Relaxed crystal structures

RbCaAs (Pnma), relaxed in r2SCAN+rVV10:
{"group": "Pnma", "cell": {"a": 8.859, "b": 5.06, "c": 8.408}, "sites": [["Rb", "4c", 0.0073, 0.25, 0.1572], ["Ca", "4c", 0.1444, 0.25, 0.5785], ["As", "4c", 0.3102, 0.25, 0.8902]]}

NaCaAs (Pnma), relaxed in r2SCAN+rVV10:
{"group": "Pnma", "cell": {"a": 7.455, "b": 4.796, "c": 8.714}, "sites": [["Na", "4c", 0.0121, 0.25, 0.1729], ["Ca", "4c", 0.1614, 0.25, 0.5837], ["As", "4c", 0.2651, 0.25, 0.904]]}

CaCdSn (Pnma), relaxed in r2SCAN+rVV10:
{"group": "Pnma", "cell": {"a": 7.774, "b": 4.707, "c": 8.593}, "sites": [["Ca", "4c", 0.0133, 0.25, 0.1951], ["Cd", "4c", 0.1568, 0.25, 0.5724], ["Sn", "4c", 0.2652, 0.25, 0.8944]]}

LiCaAs (Pnma), relaxed in r2SCAN+rVV10:
{"group": "Pnma", "cell": {"a": 6.897, "b": 4.514, "c": 9.216}, "sites": [["Li", "4c", -0.0316, 0.25, 0.1148], ["Ca", "4c", 0.1582, 0.25, 0.6104], ["As", "4c", 0.2332, 0.25, 0.919]]}
